Relaxed structures from a DFT study of interstitial H near the interface of amorphous HfO2 on amorphous InGa3Zn2O8

They can include metastable forms and reference structures, such as a clean host or a free molecule. Learned potentials proposed many of the starting structures, and made any amorphous part.

A periodic cell (Ga30HHf40In10O160Zn20, charge +1), relaxed in r2SCAN:
261
Lattice="11 0 0 0 11 0 0 0 25.96" pbc="T T T"
O 6.296 8.418 0.005
Ga 0.905 4.841 0.18
O 0.68 1.336 0.376
Ga 1.833 9.37 0.549
O 4.542 5.745 0.74
O 4.307 10.993 0.658
O 10.312 5.834 0.93
O 0.518 8.098 0.852
O 3.462 8.463 0.908
Zn 4.808 1.887 0.989
In 9.787 2.446 1.097
O 7.744 9.966 1.302
Zn 7.329 0.853 1.712
O 1.861 5.515 1.667
O 7.205 5.864 1.702
Zn 7.104 7.976 1.771
In 9.828 9.803 1.818
O 1.084 10.38 1.944
Ga 1.444 1.299 2.131
O 6.251 2.626 2.138
Zn 5.733 4.58 2.07
Ga 4.524 9.778 2.092
O 3.195 2.036 2.182
Ga 0.538 6.778 2.266
O 9.043 7.775 2.337
O 0.625 3.041 2.376
O 9.372 0.861 2.465
O 8.929 3.733 2.546
Ga 8.917 5.623 2.527
In 3.494 6.77 2.462
Zn 2.665 3.849 2.704
O 5.25 8.083 2.858
O 5.804 0.059 2.974
O 1.74 7.857 3.16
O 4.269 4.913 3.386
O 3.377 10.169 3.491
Zn 7.579 2.882 3.616
O 10.613 5.805 3.551
Zn 4.095 1.017 3.701
Ga 1.534 9.664 3.731
Ga 0.187 4.077 3.877
O 10.328 9.641 3.982
O 1.188 0.762 4.061
O 8.197 6.05 4.292
In 10.097 0.8 4.498
In 9.071 7.956 4.487
Ga 6.763 10.651 4.47
O 1.92 4.282 4.563
Ga 5.455 7.89 4.716
O 7.112 8.886 4.7
O 8.033 0.976 4.937
O 3.484 6.912 4.89
O 10.254 2.975 5.02
O 6.633 3.555 5.104
Ga 3.486 5.062 5.169
O 3.707 1.977 5.261
Ga 7.219 5.199 5.541
O 1.631 9.34 5.601
O 5.895 6.439 5.719
O 5.881 0.236 5.982
In 1.92 1.245 5.99
Ga 2.768 8.042 6.131
Zn 5.08 2.909 6.161
O 4.584 8.702 6.364
O 9.738 7.911 6.458
O 10.815 0.338 6.561
Zn 0.005 9.338 6.669
Ga 7.452 1.123 6.761
Ga 10.46 3.412 6.788
O 4.091 4.533 6.854
Ga 4.746 10.396 7.124
O 1.083 2.671 7.27
O 7.907 5.226 7.283
O 10.516 5.154 7.309
O 3.034 0.036 7.398
Zn 5.672 7.238 7.419
O 6.304 2.329 7.576
O 9.098 2.334 7.554
Ga 9.091 6.646 7.625
O 2.034 7.461 7.72
O 8.301 10.782 7.801
Ga 9.92 0.653 8.209
Zn 0.924 5.909 8.247
O 7.393 7.685 8.249
In 7.687 3.612 8.637
O 0.361 9.832 8.676
O 5.748 10.45 8.658
Ga 4.234 4.68 8.779
Zn 1.883 2.615 8.93
O 4.558 6.657 8.897
Ga 7.415 9.456 8.873
Ga 2.178 10.331 8.876
Zn 5.437 1.549 9.217
O 3.819 2.892 9.19
O 10.17 6.922 9.216
Ga 2.842 7.413 9.457
O 2.376 5.508 9.585
O 3.446 9.191 9.588
O 6.034 4.617 9.661
O 1.944 0.768 9.957
O 9.928 1.08 10.049
Ga 10.673 8.681 10.008
O 7.178 2.038 10.054
O 8.905 9.369 10.143
In 6.283 6.661 10.236
O 8.862 4.16 10.395
O 6.367 8.843 10.516
O 1.233 3.191 10.641
O 1.306 7.85 10.621
Ga 9.514 5.884 10.675
Ga 4.825 9.936 10.706
O 4.8 0.762 10.867
Ga 8.312 0.974 11.03
Zn 0.536 0.314 11.139
O 8.12 6.876 11.205
In 3.229 2.023 11.286
Ga 1.849 4.879 11.348
Zn 7.089 3.491 11.452
O 10.94 5.273 11.637
In 10.376 3.057 11.659
Ga 7.906 8.833 11.696
O 3.475 4.04 11.788
O 5.047 6.643 11.933
O 10.974 9.548 11.899
O 7.635 10.726 12.183
O 4.431 9.415 12.419
O 8.283 2.199 12.507
Ga 1.031 8.007 12.521
Ga 4.717 5.025 12.632
O 10.799 1.23 12.661
O 2.022 6.281 12.823
O 2.528 0.95 12.922
O 6.176 3.985 13.019
Zn 5.611 8.091 13.189
O 0.974 3.6 13.264
H 8.795 3.58 13.357
O 10.49 7.29 13.394
O 7.523 8.274 13.389
Zn 10.158 10.48 13.402
Zn 3.272 10.264 13.592
O 9.291 4.342 13.741
Hf 0.178 5.404 13.841
Hf 7.182 0.84 14.035
O 1.982 8.606 14.073
Hf 1.233 1.841 14.199
O 4.304 5.203 14.476
Zn 8.853 7.383 14.482
Hf 3.112 6.903 14.704
O 8.719 10.704 14.663
O 5.407 1.891 14.788
O 4.868 7.902 14.973
Hf 5.728 3.9 15.117
O 0.381 10.951 15.09
O 6.077 10.507 15.226
O 10.566 2.395 15.32
O 1.616 5.631 15.302
O 8.017 2.139 15.375
O 3.091 10.612 15.49
O 2.472 2.53 15.596
O 10.104 5.737 15.633
O 7.286 4.988 15.687
Hf 9.156 3.925 15.902
Hf 9.643 0.829 16.075
O 7.99 7.788 16.156
Hf 1.422 9.495 16.177
Hf 4.652 0.634 16.269
Hf 6.182 8.747 16.368
O 2.601 7.662 16.575
O 10.929 8.027 16.681
O 5.341 3.935 17.088
O 0.094 3.966 17.138
Hf 0.701 6.155 17.052
Hf 1.961 3.058 17.392
O 10.158 10.342 17.44
O 6.072 1.174 17.644
O 5.488 7.203 17.586
O 4.82 9.79 17.584
O 8.497 4.268 17.765
Hf 6.867 5.601 17.783
Hf 9.128 8.453 17.765
O 3.576 1.79 17.901
O 9.474 1.821 17.87
O 7.464 9.654 17.888
O 2.143 10.005 17.913
O 2.291 4.966 18.003
Hf 3.65 8.106 18.388
O 1.058 1.62 18.513
O 8.246 6.816 18.703
Hf 5.355 2.799 18.818
Hf 10.099 3.611 18.941
O 10.783 5.741 18.899
O 1.678 7.547 19.028
Hf 10.233 0.408 19.179
Hf 2.773 0.409 19.341
Hf 6.586 10.999 19.274
O 6.159 4.724 19.437
O 10.147 8.415 19.552
O 3.867 6.478 19.673
O 7.026 2.085 19.819
Hf 1.825 5.658 19.932
O 4.742 0.916 19.989
O 3.441 9.435 20.037
O 8.506 10.795 20.096
O 0.881 3.828 20.205
O 0.865 10.745 20.216
O 8.945 4.5 20.33
O 9.984 2.043 20.431
O 4.24 3.426 20.422
Hf 9.483 6.484 20.46
Hf 0.944 8.748 20.558
O 6.242 9.764 20.918
O 2.451 1.56 21.089
Hf 4.778 5.331 21.161
Hf 7.623 3.289 21.314
O 0.427 6.75 21.291
O 8.106 7.686 21.335
Hf 0.654 2.258 21.511
O 2.703 5.58 21.748
Hf 8.184 9.632 21.81
Hf 4.458 9.042 21.853
Hf 4.27 2.006 22.009
O 6.664 4.925 21.997
O 5.341 7.181 22.008
O 10.339 9.43 21.957
O 2.352 8.42 22.093
O 6.27 2.143 22.513
O 9.155 5.733 22.525
O 4.303 10.957 22.518
O 8.751 2.79 22.913
O 4.284 3.969 22.895
Hf 7.267 6.7 22.974
O 0.545 3.467 23.083
Hf 1.69 6.762 23.085
O 0.495 0.929 23.209
O 7.189 8.75 23.456
O 8.74 10.755 23.486
Hf 9.732 4.335 23.829
Hf 10.738 10.149 23.764
O 3.221 1.706 24
O 0.42 8.207 23.988
O 4.294 8.912 24.008
Hf 7.146 2.216 24.419
O 3.14 6.351 24.411
O 0.344 5.781 24.492
O 5.824 5.971 24.474
Hf 3.975 10.851 24.553
O 6.121 0.318 24.699
Hf 1.325 2.167 24.662
Hf 4.188 4.482 24.781
O 8.457 6.731 24.777
O 1.948 10.31 24.945
O 8.076 3.977 25.002
Hf 7.545 9.952 25.134
O 5.469 3.009 25.405
Hf 10.235 7.351 25.388
Hf 4.659 7.459 25.372
O 10.719 3.484 25.504
O 2.372 3.817 25.462
O 9.661 9.432 25.498
Zn 7.266 5.511 25.802
O 8.257 1.32 25.889

A periodic cell (Ga30HHf40In10O160Zn20, net moment 1 μB), relaxed in r2SCAN:
261
Lattice="11 0 0 0 11 0 0 0 25.96" pbc="T T T"
Ga 0.878 4.857 0.205
O 0.624 1.325 0.358
Ga 1.83 9.349 0.554
O 4.525 5.75 0.715
O 4.299 10.993 0.651
O 0.615 7.993 0.777
O 3.477 8.469 0.906
Zn 4.774 1.895 0.997
O 10.279 5.835 0.95
In 9.719 2.455 1.082
O 7.696 9.976 1.332
Zn 7.283 0.866 1.734
O 1.84 5.511 1.69
O 7.184 5.878 1.714
Zn 7.096 7.984 1.794
In 9.779 9.843 1.847
O 1.017 10.355 1.92
Ga 1.386 1.296 2.117
O 6.242 2.615 2.129
Zn 5.75 4.567 2.131
Ga 4.513 9.783 2.096
O 3.145 2.023 2.155
Ga 0.51 6.78 2.277
O 9.065 7.8 2.322
O 0.579 3.041 2.363
O 9.333 0.886 2.475
Ga 8.896 5.62 2.539
In 3.472 6.777 2.453
O 8.898 3.736 2.554
Zn 2.623 3.835 2.681
O 5.25 8.085 2.842
O 5.76 0.064 2.992
O 1.7 7.874 3.16
O 4.234 4.891 3.343
O 3.328 10.173 3.458
Zn 7.584 2.843 3.647
O 10.587 5.806 3.565
Zn 4.037 1.012 3.697
Ga 1.488 9.685 3.728
Ga 0.147 4.069 3.873
O 1.162 0.775 4.047
O 10.298 9.665 4.001
O 8.165 6.077 4.285
In 10.076 0.811 4.526
O 1.882 4.275 4.546
In 9.065 7.964 4.5
Ga 6.743 10.674 4.482
Ga 5.475 7.887 4.695
O 7.114 8.907 4.679
O 3.492 6.9 4.817
O 8.002 1.023 4.933
O 10.205 2.986 5.028
O 6.553 3.627 5.019
Ga 3.461 5.051 5.116
O 3.675 2.013 5.231
Ga 7.224 5.205 5.566
O 1.6 9.338 5.586
O 5.914 6.467 5.743
O 5.874 0.249 5.995
In 1.89 1.324 6.004
Ga 2.752 8.036 6.043
Zn 5.06 2.94 6.12
O 4.55 8.714 6.286
O 9.707 7.924 6.483
O 10.833 0.375 6.587
Zn 10.991 9.351 6.675
Ga 7.456 1.149 6.786
Ga 10.374 3.412 6.805
O 4.021 4.564 6.811
Ga 4.71 10.389 7.088
O 1.062 2.79 7.277
O 7.985 5.143 7.27
O 10.546 5.173 7.289
O 3.016 0.067 7.375
Zn 5.613 7.295 7.409
O 6.28 2.377 7.513
O 9.069 2.304 7.586
Ga 9.142 6.587 7.616
O 2.033 7.386 7.615
O 8.311 10.744 7.768
Zn 1.167 5.681 7.971
Ga 9.907 0.635 8.253
O 7.375 7.6 8.298
O 5.733 10.26 8.603
Ga 4.222 4.702 8.717
O 0.34 9.816 8.671
In 7.665 3.602 8.771
Ga 7.441 9.411 8.812
O 4.512 6.734 8.885
Ga 2.143 10.391 8.857
Zn 1.739 2.674 8.994
Zn 5.407 1.577 9.097
O 3.748 2.914 9.111
O 10.03 6.94 9.29
Ga 2.788 7.422 9.372
O 5.982 4.689 9.481
O 2.393 5.47 9.52
O 3.366 9.202 9.552
O 1.893 0.823 9.938
O 7.143 1.93 9.883
Ga 10.682 8.671 10.021
O 9.908 1.006 10.112
In 6.316 6.654 10.131
O 8.895 9.31 10.164
O 9.092 3.979 10.394
O 6.428 8.807 10.525
O 4.75 0.694 10.643
Ga 9.678 5.7 10.583
O 1.305 7.806 10.578
Ga 4.83 9.887 10.569
O 1.26 3.191 10.794
Ga 8.258 1.194 11.015
In 3.329 2.077 11.13
Zn 0.502 0.42 11.159
Ga 1.928 4.932 11.331
O 8.046 6.118 11.475
O 3.552 4.083 11.738
O 0.07 5.341 11.69
Ga 7.851 9.23 11.694
O 0.062 9.606 11.839
O 5.233 6.598 11.909
In 10.485 3.064 12.03
H 7.983 6.846 12.201
O 7.51 10.937 12.217
O 4.532 9.385 12.331
Zn 7.869 4.169 12.416
Ga 1.165 8.087 12.464
O 8.459 2.217 12.551
Ga 4.865 4.978 12.562
O 2.109 6.369 12.798
O 3.004 1.096 12.913
O 0.178 1.243 12.926
Zn 5.697 8.065 13.123
O 7.726 8.05 13.066
O 6.177 3.897 13.222
O 10.628 7.461 13.4
Zn 10.366 10.454 13.449
O 1.123 3.7 13.486
Zn 3.473 10.297 13.547
O 9.456 4.42 13.65
Hf 0.212 5.544 13.841
O 2.159 8.69 14.007
Hf 7.397 1.001 14.091
Hf 1.826 2.002 14.202
O 4.237 5.29 14.332
Zn 9.104 7.721 14.532
Hf 3.163 6.956 14.649
O 8.826 10.777 14.654
O 4.966 7.922 14.903
O 5.715 1.921 14.972
Hf 5.311 3.868 15.245
O 0.246 10.472 15.151
O 6.155 10.513 15.216
O 8.578 2.228 15.318
O 1.622 5.763 15.308
O 3.019 10.914 15.368
O 3.175 2.904 15.5
O 10.038 5.953 15.598
O 7.051 4.986 15.687
Hf 8.917 4.221 15.766
O 0.707 1.858 15.885
Hf 9.955 0.834 16.095
O 8.06 8.025 16.057
Hf 1.577 9.449 16.15
Hf 4.723 0.605 16.292
Hf 6.184 8.775 16.364
O 2.72 7.694 16.567
O 10.98 8.097 16.779
O 10.961 4.039 16.945
Hf 0.637 6.174 17.039
Hf 1.889 2.99 17.203
O 5.284 4 17.239
O 4.716 9.783 17.435
O 9.925 10.406 17.548
O 5.493 7.206 17.587
O 6.046 1.166 17.724
O 8.429 4.29 17.707
Hf 9.093 8.501 17.803
O 3.517 1.781 17.87
O 9.58 1.853 17.874
Hf 6.772 5.563 17.878
O 2.088 10.142 17.89
O 2.155 4.858 17.987
O 7.33 9.58 18.034
Hf 3.671 8.075 18.412
O 1.068 1.811 18.676
O 8.207 6.823 18.661
Hf 5.283 2.783 18.894
Hf 10.092 3.65 18.856
O 10.749 5.757 18.865
O 1.691 7.55 19.017
Hf 10.177 0.476 19.255
Hf 6.573 0.015 19.369
Hf 2.704 0.489 19.354
O 6.134 4.698 19.546
O 3.859 6.414 19.639
O 10.122 8.406 19.574
O 6.99 2.089 19.86
Hf 1.804 5.648 19.913
O 4.684 0.937 20.02
O 3.466 9.435 20.004
O 8.872 4.51 20.222
O 0.834 10.746 20.194
O 8.48 10.82 20.165
O 0.747 3.941 20.312
Hf 9.462 6.47 20.437
O 9.891 2.108 20.475
O 4.158 3.435 20.459
Hf 0.916 8.749 20.547
O 6.231 9.798 21.015
O 2.383 1.6 21.154
Hf 4.746 5.321 21.213
Hf 7.646 3.306 21.322
O 0.408 6.766 21.271
O 8.088 7.681 21.323
Hf 0.589 2.346 21.534
O 2.675 5.603 21.741
Hf 4.419 9.055 21.86
Hf 8.193 9.617 21.858
O 6.638 4.907 22.045
O 5.328 7.193 21.998
O 10.333 9.461 21.966
Hf 4.212 2.023 22.054
O 2.325 8.434 22.087
O 9.141 5.676 22.431
O 6.231 2.156 22.511
O 4.225 10.966 22.521
O 4.244 3.993 22.925
O 8.702 2.839 22.977
Hf 7.274 6.673 22.955
O 0.481 3.508 23.135
Hf 1.66 6.766 23.085
O 0.458 0.955 23.225
O 7.294 8.694 23.524
O 8.738 10.764 23.516
Hf 10.733 10.167 23.785
Hf 9.647 4.417 23.92
O 3.181 1.717 24.031
O 0.36 8.202 23.964
O 4.306 8.923 24.005
Hf 7.107 2.201 24.416
O 3.135 6.378 24.393
O 0.339 5.795 24.513
O 5.83 5.978 24.471
Hf 3.934 10.856 24.56
O 6.082 0.301 24.661
Hf 1.274 2.203 24.667
O 8.543 6.474 24.708
Hf 4.157 4.499 24.823
O 1.92 10.278 24.939
O 8.052 3.894 25.136
Hf 7.532 9.99 25.172
O 5.428 3.001 25.399
Hf 10.218 7.363 25.405
Hf 4.672 7.468 25.366
O 10.691 3.503 25.531
O 2.345 3.835 25.483
O 9.645 9.411 25.535
Zn 7.212 5.471 25.826
O 8.21 1.239 25.871
O 6.329 8.396 25.955
